Relaxed point defects in LiLa2RuO6 (P21/c)

Each is one defect in a periodic cell, named by the atoms that it adds and removes. Nearby atoms may have rearranged, and its site needn't be the most stable one. Unless it was free, the lattice is the bulk crystal's, which may come from another functional.

One O vacancy (La16Li8O47Ru8), relaxed in r2SCAN+U:
79
Lattice="-11.1076 0 -0.0025 -5.5455 -5.6461 7.845 -11.091 0 15.6901" pbc="T T T"
La -2.738 -0.268 1.959
La -8.312 -0.326 2.054
O -12.181 -1.61 3.566
O -6.62 -1.604 3.55
Ru -11.113 -0.017 3.927
O -9.506 -1.113 4.214
O -3.96 -1.096 4.191
O -11.552 -0.149 5.82
O -5.976 -0.148 5.79
O -7.865 -2.963 5.922
La -11.004 -2.587 5.889
La -5.474 -2.604 5.854
O -13.333 -3.086 5.957
O -14.978 -1.181 7.446
O -15.367 -4.032 7.478
O -9.861 -3.976 7.525
O -9.374 -1.265 7.497
Ru -13.861 -2.865 7.811
Ru -8.279 -2.859 7.818
Li -16.625 -0.033 7.818
Li -11.076 -0.037 7.827
O -6.716 -1.736 8.126
O -7.193 -4.438 8.174
O -12.232 -1.867 8.169
O -14.28 -2.865 9.71
O -8.64 -2.739 9.737
O -10.709 -5.415 9.832
La -16.695 -3.097 9.8
La -13.801 -0.326 9.819
La -8.266 -0.279 9.781
O -10.664 -0.023 9.81
O -16.205 -5.539 9.875
La -10.977 -2.924 9.937
O -18.219 -4.547 11.445
O -17.726 -1.609 11.444
O -12.265 -1.635 11.436
O -12.695 -4.569 11.473
Ru -11.101 -5.645 11.746
Ru -11.109 -0.018 11.736
Li -13.851 -2.865 11.751
Li -19.368 -2.809 11.781
Ru -16.642 -0.015 11.77
O -9.518 -1.213 11.994
O -15.574 -4.07 12.118
O -10.015 -4.05 12.116
O -15.093 -1.15 12.092
La -13.891 -5.392 13.718
La -19.495 -5.349 13.707
La -16.577 -2.565 13.74
La -11.061 -2.512 13.722
O -17.116 -0.1 13.678
O -11.501 -0.068 13.672
O -18.951 -2.908 13.802
O -13.429 -2.944 13.791
O -20.983 -3.909 15.347
O -20.485 -1.218 15.345
O -14.94 -1.245 15.336
O -15.422 -3.967 15.37
Ru -19.414 -2.803 15.694
Ru -13.86 -2.839 15.688
Li -16.447 -0.114 15.702
O -18.333 -4.414 16.043
O -12.761 -4.427 16.015
O -12.298 -1.714 16.005
O -17.868 -1.651 16.071
La -22.251 -3.121 17.623
O -19.887 -2.697 17.589
O -14.308 -2.717 17.573
O -21.73 -5.582 17.716
La -16.699 -3.195 17.675
O -23.75 -4.552 19.236
O -18.269 -4.535 19.259
Li -19.408 -2.895 19.59
Li -13.85 -2.85 19.583
O -21.103 -4.074 19.938
O -15.502 -4.036 19.916
La -25.086 -5.457 21.407
La -19.404 -5.414 21.519
Li -27.717 -5.639 23.519
